Relaxed structures: R-3m RbTbSe2(0001) on P-3m1 CaZn2As2(0001)

2 cells of RbTbSe2(0001) on 2 of CaZn2As2(0001), with [11-20] along [11-20]; the film is strained by −1.9% and −1.9% in the plane and +1.3% along its normal. The learned potential PET-MAD placed the film on the substrate, for up to three pairs of terminations. DFT then relaxed up to 6 Å on each side of the interface, with the rest of the substrate held and the rest of the film rigid, and the same atoms of each slab alone.

The interface (16 As, 8 Ca, 6 Rb, 12 Se, 6 Tb and 16 Zn atoms), relaxed in r2SCAN+rVV10:
64
Lattice="4.1336 0 0 0 7.1596 0 0 0 64.8" pbc="T T F"
Zn 2.067 1.195 6.584
Zn 0 4.774 6.584
As 4.131 2.387 6.957
As 2.064 5.967 6.957
Ca 0.002 0.005 8.897
Ca 2.069 3.585 8.897
As 2.067 1.193 10.698
As 0 4.773 10.698
Zn 0 2.386 11.465
Zn 2.067 5.966 11.465
Zn 2.067 1.193 13.28
Zn 0 4.773 13.28
As 0 2.386 14.052
As 2.067 5.966 14.052
Ca 0 0 15.854
Ca 2.067 3.58 15.854
As 2.067 1.193 17.656
As 0 4.773 17.656
Zn 0 2.386 18.428
Zn 2.067 5.966 18.428
Zn 2.067 1.193 20.242
Zn 0 4.773 20.242
As 0 2.386 21.015
As 2.067 5.966 21.015
Ca 0 0 22.817
Ca 2.067 3.58 22.817
As 2.067 1.193 24.619
As 0 4.773 24.619
Zn 0 2.386 25.391
Zn 2.067 5.966 25.391
Zn 2.067 1.193 27.205
Zn 0 4.773 27.205
As 4.133 2.382 27.975
As 2.066 5.962 27.972
Ca 2.065 3.59 29.761
Ca 4.131 7.141 29.762
As 2.063 1.187 31.692
As 4.13 4.776 31.767
Zn 4.129 2.366 32.001
Zn 2.063 5.98 32.169
Rb 2.047 3.387 34.853
Se 2.044 5.821 36.914
Se 4.111 2.183 36.954
Tb 2.044 0.999 38.535
Tb 4.111 4.618 38.515
Se 2.044 3.408 40.12
Se 4.111 6.982 40.137
Rb 4.111 2.211 42.528
Rb 2.044 5.791 42.528
Se 2.043 1.017 44.931
Se 4.109 4.597 44.931
Tb 2.044 3.405 46.53
Tb 4.11 6.985 46.53
Se 4.111 2.211 48.128
Se 2.044 5.791 48.128
Rb 2.044 1.018 50.531
Rb 4.111 4.598 50.531
Se 2.043 3.403 52.935
Se 4.109 6.983 52.935
Tb 4.109 2.192 54.53
Tb 2.042 5.805 54.532
Se 2.046 1.001 56.115
Se 4.11 4.613 56.116
Rb 2.045 3.387 58.244

The strained slab of R-3m RbTbSe2(0001) alone (6 Rb, 12 Se and 6 Tb atoms), relaxed in r2SCAN+rVV10:
24
Lattice="4.1336 0 0 0 7.1596 0 0 0 38.4" pbc="T T F"
Rb 2.04 3.409 7.545
Se 4.107 2.187 9.606
Se 2.04 5.808 9.602
Tb 2.04 0.993 11.204
Tb 4.107 4.614 11.203
Se 2.041 3.393 12.796
Se 4.107 6.986 12.802
Rb 4.109 2.206 15.194
Rb 2.042 5.785 15.194
Se 2.041 1.011 17.598
Se 4.108 4.591 17.598
Tb 2.042 3.399 19.197
Tb 4.109 6.979 19.197
Se 4.109 2.206 20.795
Se 2.042 5.785 20.795
Rb 2.042 1.012 23.198
Rb 4.109 4.592 23.198
Se 2.041 3.398 25.602
Se 4.108 6.978 25.602
Tb 4.107 2.186 27.197
Tb 2.04 5.799 27.199
Se 2.045 0.995 28.782
Se 4.108 4.607 28.783
Rb 2.043 3.382 30.911
